Relaxed point defects in Rb2HfW3O12 (R-3m)

Each is one defect in a periodic cell, named by the atoms that it adds and removes. Nearby atoms may have rearranged, and its site needn't be the most stable one. Unless it was free, the lattice is the bulk crystal's, which may come from another functional.

O in place of one Rb atom (Hf4O49Rb7W12, charge -2, atomic moments summing to 0.8 μB), loosely relaxed in r2SCAN:
72
Lattice="-7.3065 -4.2184 6.0677 0 8.4368 6.0677 -7.3065 4.2184 -6.0677" pbc="T T T"
W -7.355 2.329 -2.992
O -8.677 3.528 -2.663
O -5.985 3.492 -2.717
O -7.321 5.843 -2.727
O -7.358 1.558 -1.285
O -5.058 5.524 -1.295
O -9.699 5.552 -1.283
Rb -9.953 2.701 -0.332
Rb -4.76 2.702 -0.322
Rb -7.358 6.066 0.08
O -7.342 3.73 1.065
O -8.802 0.711 1.2
O -5.945 0.729 1.225
O -13.291 0.822 1.204
O -1.526 0.821 1.222
O -11.074 4.733 1.209
O -3.665 4.732 1.198
O -9.678 7.201 1.236
O -5.074 7.202 1.213
O -7.406 11.003 1.227
O -10.98 0.523 2.609
O -12.316 2.931 2.613
O -3.658 0.508 2.668
O -4.962 2.848 2.672
O -9.637 2.851 2.656
O -2.303 2.985 2.663
O -7.322 6.997 2.667
O -8.759 9.304 2.695
O -5.925 9.333 2.684
W -12.647 1.175 2.912
W -5.37 0.987 2.981
W -1.769 1.288 3.006
W -10.766 4.23 2.989
W -3.795 4.351 3.024
W -9.03 7.533 2.961
W -5.372 7.639 3.008
W -9.006 0.907 3.054
W -12.654 7.265 3.129
O -7.329 1.525 3.327
O -9.566 5.556 3.286
O -5.055 5.619 3.316
O -8.676 -0.834 3.392
O -5.966 -0.801 3.378
O -12.284 5.522 3.422
O -2.366 5.565 3.362
O -10.977 7.885 3.437
O -3.641 7.973 3.35
Rb -7.282 4.191 4.244
O -9.572 1.286 4.81
O -5.217 1.306 4.841
O -10.938 3.799 4.819
O -3.778 3.811 4.841
O -8.815 7.544 4.838
O -5.899 7.587 4.821
O -1.53 7.604 4.842
O -7.367 -2.572 4.863
O -13.274 7.605 4.857
Hf -10.968 2.16 6.022
Hf -3.808 2.171 6.048
Hf -7.366 8.35 6.037
Hf -0.113 8.417 6.044
Rb -7.233 -0.085 6.702
Rb -3.519 6.299 6.654
Rb -11.028 6.352 6.667
O -9.563 2.933 7.279
O -5.182 2.953 7.324
O -7.328 6.752 7.298
O -8.614 4.951 8.747
O -7.302 2.585 8.781
O -5.907 4.985 8.804
W -9.001 3.114 9.057
W -7.198 6.21 9.089

O in place of one Hf atom (Hf3O49Rb8W12, charge +2), loosely relaxed in r2SCAN:
72
Lattice="-7.3065 -4.2184 6.0677 0 8.4368 6.0677 -7.3065 4.2184 -6.0677" pbc="T T T"
W -5.652 5.107 -3.123
O -7.328 5.858 -3.148
O -8.723 3.461 -3.036
W -7.585 2.066 -2.77
O -6.19 3.488 -2.453
O -9.316 5.58 -1.416
O -5.272 5.711 -1.238
O -7.602 1.705 -1.017
Rb -7.306 8.093 -0.898
Rb -3.851 2.052 -0.763
Rb -11.147 2.038 -0.589
O -7.201 11.69 -0.445
Hf -10.633 6.332 -0.213
Hf -3.874 6.498 -0.127
Hf -7.359 -0.094 0.209
Rb -7.292 4.129 0.713
O -1.63 0.868 0.897
O -10.827 4.755 1.116
O -3.741 4.947 1.222
O -12.757 0.429 1.27
O -5.966 0.991 1.254
O -9.485 7.234 1.28
O -8.813 0.723 1.409
O -5.067 7.403 1.354
O -6.45 9.996 1.72
O -2.306 2.991 2.418
O -12.279 2.808 2.455
O -3.691 0.685 2.577
W -1.919 1.102 2.596
O -9.602 2.853 2.689
O -5 3.023 2.686
W -10.983 4.007 2.828
O -7.322 6.879 2.775
O -8.799 9.256 2.815
W -3.644 4.183 2.921
O -5.893 9.388 2.95
O -12.455 5.549 3.042
O -10.951 0.407 3.062
W -5.61 1.069 3.103
W -9.344 7.269 3.148
W -5.602 7.259 3.129
W -9.22 0.87 3.229
O -2.151 5.662 3.184
W -7.177 -2.209 3.341
O -5.836 -0.708 3.394
O -9.62 5.514 3.365
O -7.31 1.594 3.508
O -4.999 5.594 3.491
O -11.103 7.79 3.462
O -3.568 7.898 3.546
O -8.569 -0.775 3.685
O -11.166 3.919 4.696
O -3.362 3.883 4.74
O -4.942 1.445 4.807
O -13.412 7.352 4.912
O -8.741 7.602 4.891
O -5.881 7.816 4.895
O -9.525 1.546 4.979
O -1.043 7.269 5.04
O -6.894 -2.325 5.06
Rb -7.482 4.112 5.186
Rb -7.389 -0.018 6.72
Rb -3.833 6.299 6.747
Rb -11.016 6.404 6.735
O -4.988 3.138 7.012
O -9.671 3.368 7.184
O -7.277 6.775 7.481
O -7.328 2.824 8.461
W -5.532 3.047 8.675
W -9.286 3.224 8.892
O -5.882 4.966 8.929
O -8.577 4.989 9.255

O in place of one Hf atom (Hf3O49Rb8W12, charge -2), loosely relaxed in r2SCAN:
72
Lattice="-7.3065 -4.2184 6.0677 0 8.4368 6.0677 -7.3065 4.2184 -6.0677" pbc="T T T"
W -9.037 5.145 -3.079
W -7.083 2.124 -3.017
O -5.895 3.524 -2.963
O -7.358 5.883 -3.044
O -8.507 3.477 -2.522
O -5.338 5.616 -1.34
O -9.422 5.689 -1.189
O -7.126 1.657 -1.122
Rb -3.499 1.99 -0.76
Rb -10.787 2.173 -0.68
Rb -7.329 7.963 -0.732
Hf -3.97 6.306 -0.147
Hf -10.801 6.476 -0.005
Hf -7.235 0.033 0.12
Rb -7.163 3.932 0.703
O -13.092 1.069 0.961
O -3.881 4.686 1.147
O -8.664 1.05 1.235
O -10.878 4.825 1.209
O -1.945 0.573 1.282
O -5.133 7.215 1.298
O -7.494 10.52 1.339
O -9.51 7.318 1.401
O -5.859 0.882 1.452
O -10.972 0.686 2.552
O -2.409 2.835 2.555
O -12.301 3.025 2.556
W -12.735 1.216 2.661
O -9.578 2.998 2.749
O -5.084 2.913 2.829
W -3.693 4.065 2.926
O -7.348 6.926 2.867
O -5.761 9.229 2.872
W -10.83 4.274 3.02
O -2.191 5.493 3.04
O -3.729 0.426 3.106
W -9.067 1.023 3.082
W -5.615 7.277 3.137
O -8.788 9.321 3.098
O -12.44 5.568 3.189
O -8.859 -0.749 3.254
W -5.467 0.907 3.281
W -9.339 7.616 3.27
O -5 5.558 3.399
O -9.672 5.627 3.49
O -3.521 7.809 3.502
O -7.376 1.569 3.57
O -11.082 7.919 3.631
O -6.068 -0.757 3.685
O -0.979 7.367 4.592
O -14.368 6.604 4.655
O -9.732 1.308 4.822
O -11.19 3.845 4.813
O -3.481 3.916 4.81
O -7.794 -2.278 4.916
O -13.243 7.449 4.941
O -5.78 7.6 4.988
O -5.156 1.545 5.051
O -8.707 7.543 5.055
Rb -7.125 4.359 5.492
Rb -3.033 6.364 6.59
Rb -7.214 -0.156 6.752
Rb -11.081 6.197 6.754
O -9.693 3.065 7.066
O -4.893 3.261 7.363
O -7.238 6.888 7.465
O -7.336 2.801 8.208
O -8.745 4.995 8.7
W -9.28 3.068 8.809
W -5.681 3.047 8.977
O -6.048 4.996 9.088
W -7.439 6.182 9.26

O in place of one W atom (Hf4O49Rb8W11, charge +2, atomic moments summing to 1.7 μB), loosely relaxed in r2SCAN:
72
Lattice="-7.3065 -4.2184 6.0677 0 8.4368 6.0677 -7.3065 4.2184 -6.0677" pbc="T T T"
W -8.979 5.229 -2.912
O -5.852 3.546 -2.759
O -7.246 5.871 -2.793
O -8.558 3.535 -2.59
O -9.51 5.841 -1.3
O -7.235 1.769 -1.211
O -5.215 5.597 -1.083
Rb -3.754 1.723 -0.886
Rb -10.721 2.082 -0.832
Rb -7.239 8.368 -0.436
O -4.639 4.668 -0.29
Hf -7.315 0.122 0.055
Hf -10.993 6.315 0.1
O -13.071 0.938 1.032
O -1.586 0.723 1.104
Rb -7.236 4.082 1.214
O -10.88 4.666 1.244
O -9.602 7.299 1.203
O -8.73 0.981 1.324
O -5.895 0.972 1.329
O -5.047 7.021 1.349
O -7.206 11.168 1.269
O -1.917 2.113 1.515
O -8.622 9.357 2.648
O -4.82 2.913 2.747
O -7.362 7.049 2.659
O -5.837 9.233 2.714
O -3.588 0.428 2.804
O -10.952 0.731 2.766
W -12.722 0.994 2.777
O -12.32 2.965 2.866
O -9.555 3.04 2.883
W -9.09 7.386 3.042
W -7.167 10.39 2.992
W -5.358 0.794 3.117
W -8.974 1.321 3.148
W -11.12 4.355 3.091
W -1.714 6.836 3.161
W -5.405 7.056 3.225
O -12.296 5.677 3.304
O -10.973 8.118 3.276
O -5.998 -0.825 3.399
O -8.79 -0.678 3.428
O -3.807 3.519 3.423
O -1.758 5.127 3.375
O -9.622 5.667 3.403
O -7.231 1.642 3.515
O -5.616 5.373 3.513
O -3.59 7.319 3.573
O -4.035 3.737 4.733
O -7.401 -2.55 4.835
O -13.098 7.671 4.811
O -8.799 7.854 4.836
O -5.034 1.214 4.913
O -1.362 7.413 4.908
O -5.896 7.706 4.92
O -9.574 1.35 4.954
O -10.95 3.987 4.977
Rb -7.347 4.227 5.613
Hf -10.886 2.395 6.115
Rb -7.275 0.032 6.68
Rb -10.885 6.544 6.721
Rb -3.548 6.25 6.807
O -5.093 3.044 7.226
O -7.481 6.887 7.311
O -9.49 2.799 7.396
O -7.227 2.751 8.741
O -6.066 5.147 8.699
O -8.893 5.028 8.813
W -5.439 3.493 9.022
W -7.723 6.322 9.091
Hf -7.262 4.179 11.987

O in place of one W atom (Hf4O49Rb8W11, charge +4), loosely relaxed in r2SCAN:
72
Lattice="-7.3065 -4.2184 6.0677 0 8.4368 6.0677 -7.3065 4.2184 -6.0677" pbc="T T T"
W -5.336 5.05 -2.977
W -8.982 5.088 -2.779
O -5.825 3.327 -2.693
O -8.709 3.359 -2.576
O -7.302 5.685 -2.6
O -7.247 1.643 -1.211
O -5.082 5.515 -1.17
O -9.57 5.655 -1.158
Rb -3.881 1.797 -0.804
Rb -10.814 1.918 -0.601
Rb -7.188 8.284 -0.422
Hf -7.392 0.042 0.041
Hf -11.041 6.271 0.169
Rb -7.279 4.237 0.74
O -1.614 0.71 1.196
O -11.168 4.64 1.162
O -9.626 7.236 1.227
O -13.232 0.829 1.289
O -5.936 0.874 1.308
O -8.749 0.977 1.321
O -7.291 11.024 1.291
O -2.277 5.093 1.371
O -5.121 6.568 1.477
O -1.814 2.076 1.614
O -4.826 2.98 2.106
O -3.646 3.544 2.338
O -1.73 5.44 2.459
O -5.879 9.031 2.676
O -8.601 9.153 2.676
O -10.883 0.621 2.759
O -3.661 0.644 2.793
O -12.429 2.886 2.767
O -9.711 3.12 2.762
O -7.406 6.701 2.814
W -7.145 10.219 2.988
W -5.426 0.983 3.084
W -9.039 1.482 3.089
W -11.383 4.315 3.077
W -9.108 7.254 3.079
W -7.537 -1.853 3.227
O -12.584 5.648 3.196
W -5.44 6.771 3.34
O -11.042 8.081 3.318
O -7.259 1.84 3.359
O -9.883 5.635 3.412
O -3.218 3.598 3.538
O -5.959 -0.669 3.611
O -8.606 -0.489 3.627
O -3.66 7.316 3.619
O -5.36 5.127 3.844
O -5.082 1.78 4.726
O -13.208 7.561 4.807
O -1.431 7.576 4.834
O -7.364 -2.573 4.934
O -9.545 1.584 4.933
O -11.312 3.945 4.929
O -8.868 7.723 4.878
O -5.992 7.536 4.956
Rb -7.427 4.107 5.577
Hf -11.041 2.35 6.063
Hf -14.517 8.343 6.051
Rb -6.959 -0.235 6.671
Rb -10.939 6.402 6.753
Rb -3.511 6.387 6.978
O -5.147 3.098 7.235
O -9.875 3.46 7.345
O -7.464 6.89 7.472
O -7.496 2.961 8.572
O -6.068 5.182 8.83
W -5.455 3.5 9.04
O -9.015 5.326 9.025
W -9.174 3.503 9.086

O in place of one W atom (Hf4O49Rb8W11, charge -2), loosely relaxed in r2SCAN:
72
Lattice="-7.3065 -4.2184 6.0677 0 8.4368 6.0677 -7.3065 4.2184 -6.0677" pbc="T T T"
W -8.967 5.428 -3.115
O -7.274 6.068 -2.959
O -8.493 3.628 -2.689
O -5.847 3.601 -2.69
O -9.504 5.874 -1.37
O -5.291 5.942 -1.385
O -7.295 1.839 -1.146
Rb -10.782 2.085 -0.648
Rb -3.725 2.028 -0.484
Rb -7.227 8.169 -0.541
Hf -7.351 0.169 0.049
Hf -3.825 6.204 0.091
Hf -10.92 6.309 0.054
O -4.222 4.491 0.656
Rb -7.026 4.064 0.965
O -1.504 0.685 1.102
O -13.167 0.985 1.127
O -9.595 7.427 1.149
O -10.649 4.762 1.172
O -7.099 11.085 1.217
O -8.717 1.041 1.311
O -5.905 0.906 1.352
O -5.075 7.283 1.358
O -2.413 2.691 2.167
O -12.14 3.049 2.498
O -7.393 7.181 2.632
O -10.905 0.705 2.698
O -8.677 9.46 2.681
O -3.61 0.345 2.777
O -5.002 2.846 2.79
O -9.392 3.039 2.833
O -5.877 9.339 2.856
W -12.657 1.076 2.953
W -10.807 4.153 3.047
W -12.712 7.365 2.96
W -9.136 7.489 3.019
W -7.241 10.54 3.036
W -5.336 0.699 3.148
W -1.76 6.825 3.135
W -8.921 1.035 3.19
O -3.967 3.621 3.214
O -12.226 5.646 3.246
W -5.442 7.175 3.208
O -11.013 8.126 3.247
O -5.96 -0.94 3.366
O -8.744 -0.762 3.407
O -9.577 5.747 3.38
O -1.754 5.133 3.5
O -5.693 5.479 3.465
O -7.212 1.516 3.57
O -3.616 7.323 3.613
O -3.863 3.696 4.535
O -13.146 7.716 4.743
O -7.447 -2.565 4.755
O -10.961 3.922 4.846
O -1.318 7.475 4.84
O -8.838 7.923 4.826
O -5.021 1.121 4.946
O -9.574 1.413 4.873
O -5.919 7.751 4.948
Rb -7.469 3.999 5.563
Hf -7.279 -4.187 6.024
Rb -3.423 6.377 6.83
Rb -7.396 -0.126 6.922
Rb -11.189 6.156 6.853
O -5.072 3.06 7.139
O -7.545 6.898 7.271
O -9.605 2.621 7.411
O -6.112 5.017 8.578
O -7.245 2.668 8.65
O -8.864 4.912 8.679
W -7.546 6.072 8.961

O in place of one W atom (Hf4O49Rb8W11, charge +3, atomic moments summing to 2.6 μB), loosely relaxed in r2SCAN:
72
Lattice="-7.3065 -4.2184 6.0677 0 8.4368 6.0677 -7.3065 4.2184 -6.0677" pbc="T T T"
W -8.945 5.111 -2.885
O -5.792 3.348 -2.78
O -8.64 3.371 -2.705
O -7.281 5.724 -2.647
O -7.245 1.712 -1.275
O -9.581 5.595 -1.254
O -5.104 5.5 -1.212
Rb -3.825 1.815 -0.788
Rb -10.747 2.028 -0.724
Rb -7.198 8.256 -0.395
Hf -7.384 0.128 0.012
Hf -11.003 6.288 0.1
Rb -7.132 4.192 0.895
O -1.616 0.677 1.117
O -13.225 0.891 1.222
O -11.053 4.66 1.194
O -9.601 7.222 1.214
O -7.218 11.029 1.201
O -5.952 0.983 1.292
O -8.734 1.058 1.305
O -5.116 6.624 1.441
O -2.488 4.7 1.481
O -1.844 2.073 1.563
O -1.885 4.981 2.511
O -5.866 9.058 2.637
O -8.597 9.203 2.601
O -3.658 0.535 2.735
O -10.886 0.661 2.696
O -4.883 2.996 2.73
O -12.4 2.925 2.754
O -9.665 3.155 2.833
O -7.405 6.8 2.792
W -7.147 10.261 2.921
W -12.641 0.861 3.026
W -11.34 4.351 3.048
W -7.499 -1.812 3.126
W -5.361 0.996 3.056
W -9.022 1.487 3.102
W -9.114 7.3 3.063
O -12.546 5.675 3.179
O -11.036 8.128 3.247
O -3.69 3.429 3.298
W -5.429 6.912 3.306
O -5.984 -0.724 3.447
O -7.263 1.796 3.427
O -8.648 -0.511 3.542
O -9.854 5.681 3.454
O -3.611 7.299 3.577
O -5.51 5.285 3.843
O -3.695 3.693 4.594
O -7.41 -2.574 4.824
O -13.178 7.641 4.752
O -1.411 7.555 4.8
O -8.877 7.836 4.844
O -5.105 1.373 4.856
O -9.591 1.501 4.922
O -11.301 3.985 4.942
O -5.933 7.7 4.937
Rb -7.427 4.097 5.566
Hf -11.079 2.364 5.985
Hf -14.522 8.385 6
Rb -6.933 -0.218 6.596
Rb -10.957 6.503 6.692
Rb -3.466 6.334 6.821
O -5.131 3.07 7.185
O -9.774 3.182 7.335
O -7.526 6.92 7.362
O -7.455 2.912 8.588
O -6.088 5.177 8.702
O -9.011 5.292 8.885
W -9.102 3.503 9.046
W -5.455 3.515 8.979

O in place of one W atom (Hf4O49Rb8W11, charge +1, atomic moments summing to 0.9 μB), loosely relaxed in r2SCAN:
72
Lattice="-7.3065 -4.2184 6.0677 0 8.4368 6.0677 -7.3065 4.2184 -6.0677" pbc="T T T"
W -8.977 5.244 -2.922
O -7.285 5.901 -2.811
O -5.87 3.541 -2.677
O -8.572 3.543 -2.59
O -9.536 5.858 -1.318
O -7.287 1.767 -1.187
O -5.347 5.731 -1.109
Rb -3.821 1.914 -0.838
Rb -10.735 2.051 -0.784
Rb -7.214 8.223 -0.439
O -4.686 4.718 -0.235
Hf -7.332 0.099 0.051
Hf -11.004 6.318 0.089
O -1.603 0.722 1.096
Rb -7.157 4.092 1.06
O -13.105 0.932 1.151
O -10.892 4.686 1.217
O -9.599 7.297 1.187
O -5.886 0.949 1.3
O -8.743 0.951 1.309
O -7.19 11.178 1.295
O -4.988 7.185 1.374
O -1.958 2.111 1.492
O -7.354 7.07 2.638
O -8.626 9.358 2.644
O -4.792 2.909 2.712
O -3.597 0.411 2.79
O -10.93 0.711 2.833
O -12.331 2.989 2.791
O -9.553 3.046 2.808
O -5.827 9.27 2.771
W -12.685 0.986 2.915
W -9.083 7.372 3.027
W -7.185 10.399 3.016
W -5.354 0.793 3.096
W -8.95 1.352 3.136
W -11.129 4.337 3.083
W -1.699 6.785 3.19
W -5.375 7.078 3.215
O -12.282 5.689 3.315
O -10.967 8.123 3.254
O -6.004 -0.82 3.393
O -8.765 -0.663 3.437
O -7.201 1.691 3.444
O -3.799 3.529 3.404
O -5.616 5.385 3.43
O -9.611 5.659 3.393
O -1.689 5.085 3.49
O -3.568 7.266 3.65
O -4.055 3.753 4.707
O -7.387 -2.544 4.841
O -13.069 7.704 4.822
O -8.81 7.832 4.827
O -5.055 1.233 4.894
O -9.451 1.437 4.943
O -10.955 3.901 4.922
O -1.309 7.433 4.914
O -5.909 7.697 4.915
Rb -7.37 4.176 5.567
Hf -10.954 2.259 6.08
Rb -7.246 0.004 6.725
Rb -10.941 6.404 6.713
Rb -3.489 6.307 6.779
O -5.099 3.062 7.215
O -7.485 6.866 7.311
O -9.553 2.622 7.457
O -7.22 2.746 8.734
O -6.07 5.147 8.71
O -8.904 5.025 8.809
W -5.435 3.493 9.02
W -7.731 6.317 9.096
Hf -7.222 4.204 12.018

O in place of one W atom (Hf4O49Rb8W11, charge +5, atomic moments summing to 2.5 μB), loosely relaxed in r2SCAN:
72
Lattice="-7.3065 -4.2184 6.0677 0 8.4368 6.0677 -7.3065 4.2184 -6.0677" pbc="T T T"
W -5.465 5.136 -3.082
O -5.913 3.395 -2.84
O -8.726 3.254 -2.683
W -9.105 4.968 -2.721
O -7.479 5.728 -2.69
O -7.179 1.67 -1.331
O -5.222 5.52 -1.237
Rb -3.866 2.027 -1.052
O -9.546 5.23 -1.011
Rb -10.904 1.988 -0.654
Rb -7.21 8.29 -0.5
Hf -7.432 0.176 0.046
Hf -10.984 6.287 0.112
Rb -7.251 4.207 0.865
O -1.68 0.647 1.117
O -13.392 0.937 1.194
O -11.145 4.682 1.239
O -9.537 7.14 1.222
O -7.312 11.038 1.171
O -8.812 1.036 1.276
O -5.99 1.09 1.332
O -1.878 1.917 1.491
O -5.027 6.377 1.548
O -2.059 4.412 2.024
O -5.874 9.033 2.534
O -11.024 0.682 2.641
O -8.569 9.145 2.577
O -4.961 3.092 2.665
O -3.689 0.667 2.803
O -12.518 2.974 2.781
O -9.751 3.086 2.842
O -7.316 6.775 2.82
W -7.184 10.251 2.867
O -1.484 4.818 3.026
W -7.459 -1.817 3.068
W -5.461 1.1 3.095
W -9.122 1.425 3.083
W -11.379 4.344 3.084
W -9.052 7.216 3.074
W -5.321 7.15 3.206
O -12.495 5.731 3.262
O -10.93 8.095 3.281
O -8.702 -0.583 3.417
O -7.361 1.774 3.444
O -4.105 3.92 3.372
O -3.638 7.805 3.39
O -6.027 -0.627 3.506
O -9.8 5.607 3.466
O -5.251 5.76 4.334
O -3.377 3.419 4.351
O -1.415 7.436 4.678
O -7.507 -2.614 4.753
O -13.112 7.696 4.77
O -8.818 7.79 4.846
O -9.697 1.312 4.891
O -5.184 1.557 4.87
O -5.89 7.852 4.936
O -11.281 3.912 4.982
Rb -7.388 4.168 5.502
Hf -11.104 2.237 5.952
Rb -6.924 -0.166 6.503
Rb -10.933 6.533 6.599
Rb -3.526 6.222 6.775
O -5.02 3.161 7.193
O -7.361 6.948 7.316
O -9.687 2.763 7.382
O -7.298 2.992 8.523
O -8.857 5.235 8.607
O -5.938 5.259 8.758
W -8.986 3.475 8.929
W -5.353 3.569 8.98
Hf -7.232 4.128 11.964

O in place of one W atom (Hf4O49Rb8W11, charge -1, atomic moments summing to 0.8 μB), loosely relaxed in r2SCAN:
72
Lattice="-7.3065 -4.2184 6.0677 0 8.4368 6.0677 -7.3065 4.2184 -6.0677" pbc="T T T"
W -8.933 5.421 -3.054
O -7.24 6.033 -2.798
O -5.839 3.568 -2.716
O -8.511 3.657 -2.69
O -9.59 6.004 -1.423
O -5.196 5.814 -1.287
O -7.305 1.845 -1.208
Rb -10.734 2.128 -0.758
Rb -3.64 1.791 -0.685
Rb -7.194 8.133 -0.509
Hf -7.355 0.191 0.017
Hf -11.004 6.297 0.049
Hf -3.707 6.345 0.05
O -4.223 4.418 0.417
Rb -7.007 4.02 0.98
O -1.454 0.899 1.121
O -13.172 1.054 1.179
O -10.714 4.754 1.225
O -9.67 7.404 1.162
O -7.145 11.174 1.217
O -5.896 0.959 1.298
O -8.714 1.068 1.283
O -5.026 7.25 1.319
O -2.245 2.752 2.04
O -7.407 7.206 2.557
O -8.696 9.475 2.627
O -3.575 0.399 2.696
O -10.896 0.698 2.698
O -12.15 3.046 2.655
O -9.391 3.038 2.828
O -5.9 9.32 2.756
O -5.041 2.883 2.871
W -12.646 1.047 2.985
W -12.702 7.346 3.034
W -9.128 7.489 2.989
W -7.237 10.52 2.98
W -5.312 0.692 3.075
W -10.786 4.159 3.075
O -5.903 -0.967 3.227
W -8.906 1.017 3.163
W -5.433 7.207 3.169
O -8.748 -0.783 3.344
W -1.763 6.783 3.267
O -11.036 8.13 3.251
O -5.745 5.523 3.404
O -12.183 5.643 3.398
O -9.551 5.746 3.394
O -7.191 1.461 3.532
O -4.11 3.662 3.468
O -3.64 7.368 3.612
O -1.862 5.144 3.8
O -7.411 -2.527 4.696
O -4.273 3.785 4.814
O -13.147 7.777 4.801
O -8.855 7.955 4.794
O -4.988 1.029 4.899
O -9.506 1.438 4.862
O -10.852 3.878 4.924
O -1.398 7.602 4.914
O -5.939 7.789 4.894
Rb -7.358 3.963 5.431
Hf -7.281 -4.093 6.021
Rb -11.025 6.393 6.73
Rb -3.601 6.15 6.806
Rb -7.268 -0.123 6.86
O -5.166 2.9 7.222
O -7.55 6.886 7.212
O -9.598 2.413 7.523
O -6.134 4.949 8.538
O -8.861 4.887 8.643
O -7.271 2.571 8.836
W -7.546 6.047 8.895

Rb in place of one O atom (Hf4O47Rb9W12, charge +1), loosely relaxed in r2SCAN:
72
Lattice="-7.3065 -4.2184 6.0677 0 8.4368 6.0677 -7.3065 4.2184 -6.0677" pbc="T T T"
W -7.36 2.057 -2.911
W -5.589 5.16 -2.928
O -7.302 5.708 -2.691
O -8.633 3.32 -2.587
O -5.907 3.377 -2.538
O -9.475 5.489 -1.26
O -4.944 5.535 -1.184
O -7.187 1.518 -1.136
Rb -3.796 2.099 -0.681
Rb -10.969 2.035 -0.5
Rb -7.137 8.377 0.209
Rb -7.532 4.14 0.74
O -11.04 4.76 1.048
O -1.38 0.523 1.25
O -5.776 0.591 1.155
O -8.701 0.81 1.231
O -9.506 7.263 1.176
O -13.064 0.653 1.277
O -5.017 6.979 1.32
O -7.099 10.901 1.332
O -3.046 5.068 1.649
O -4.931 2.84 2.081
O -2.377 2.679 2.487
O -12.388 2.858 2.64
O -9.706 2.962 2.579
O -3.681 0.349 2.693
O -7.333 6.779 2.684
O -8.589 9.158 2.749
O -10.933 0.582 2.751
O -5.851 9.047 2.836
W -2.005 0.955 2.949
W -5.616 1.07 2.93
W -3.881 4.081 2.9
W -11.176 4.23 2.884
W -9.231 1.149 2.999
O -12.451 5.534 3.128
W -9.343 7.343 3.072
W -5.63 7.255 3.084
W -7.377 -1.983 3.244
O -7.251 1.862 3.168
Rb -0.312 4.267 3.197
O -5.235 5.211 3.306
O -9.673 5.536 3.253
O -11.037 7.902 3.314
O -3.607 7.359 3.537
O -6.042 -0.605 3.572
O -8.626 -0.524 3.607
O -4.953 1.748 4.559
O -3.191 3.963 4.607
O -11.091 3.893 4.784
O -13.164 7.503 4.751
O -1.317 7.478 4.813
O -9.373 1.618 4.866
O -5.908 7.287 4.942
O -8.786 7.548 4.858
O -7.265 -2.593 5.001
Rb -7.563 4.379 5.174
Hf -3.543 2.222 5.985
Hf -10.855 2.357 6.025
Rb -7.104 0.422 6.085
Hf -14.489 8.286 6.096
Hf -7.329 8.274 6.101
Rb -3.598 6.398 6.638
Rb -10.976 6.456 6.793
O -5.072 3.063 7.158
O -9.62 3.476 7.273
O -7.513 6.767 7.464
O -7.532 2.729 8.611
O -6.2 5.016 8.796
W -5.665 3.263 8.937
W -9.206 3.577 9.103
O -9.125 5.371 9.174

Rb in place of one O atom (Hf4O47Rb9W12, charge +3), loosely relaxed in r2SCAN:
72
Lattice="-7.3065 -4.2184 6.0677 0 8.4368 6.0677 -7.3065 4.2184 -6.0677" pbc="T T T"
W -5.711 5.309 -3.117
W -7.491 2.18 -2.992
O -7.4 5.903 -2.935
O -8.74 3.461 -2.746
O -6.024 3.562 -2.739
O -9.407 5.583 -1.362
O -5.22 5.647 -1.281
O -7.204 1.781 -1.175
Rb -4.027 2.215 -0.811
Rb -10.996 2.177 -0.68
Hf -7.273 12.49 -0.061
Hf -7.168 0.137 0.027
Hf -3.793 6.21 -0.045
Hf -10.717 6.379 0.003
Rb -7.124 8.354 0.184
Rb -7.517 4.171 0.704
O -1.479 0.704 1.112
O -13.242 0.869 1.076
O -4.067 4.545 1.169
O -10.732 4.738 1.249
O -7.254 10.962 1.228
O -8.648 0.863 1.274
O -9.3 7.095 1.307
O -5.874 0.934 1.443
O -4.795 7.293 1.367
O -2.259 6.336 1.891
O -2.529 2.892 2.427
O -11.039 0.596 2.601
O -12.329 2.974 2.621
O -3.761 0.477 2.739
O -9.579 2.902 2.738
O -5.887 9.329 2.741
W -2.093 1.124 2.844
O -7.108 6.932 2.809
O -8.595 9.218 2.761
W -9.356 1.137 2.974
O -5.442 3.021 3.003
W -4.062 4.113 2.992
W -11.086 4.276 3.049
W -5.453 7.608 3.11
Rb -0.239 4.476 3.17
W -9.159 7.282 3.184
O -8.752 -0.873 3.263
W -5.73 0.918 3.296
O -12.256 5.63 3.301
O -9.54 5.532 3.503
O -4.764 5.698 3.511
O -10.82 7.931 3.458
O -3.45 8.207 3.462
O -6.108 -0.859 3.618
O -7.419 1.427 3.642
O -7.71 -2.981 4.537
O -3.35 3.805 4.698
O -1.303 7.035 4.685
O -13.093 7.63 4.776
O -9.662 1.155 4.867
O -4.949 1.3 4.924
O -10.934 3.715 4.854
O -8.535 7.637 4.909
O -5.61 7.819 4.959
Rb -7.346 4.289 5.327
Rb -7.818 -0.585 6.098
Rb -3.684 6.319 6.699
Rb -11.017 6.475 6.679
O -7.124 6.848 7.238
O -4.774 3.128 7.267
O -8.629 4.963 8.173
O -7.151 2.898 8.548
O -5.803 5.177 8.758
W -5.47 3.405 8.977
W -7.471 6.34 8.956
W -9.113 3.399 9.102
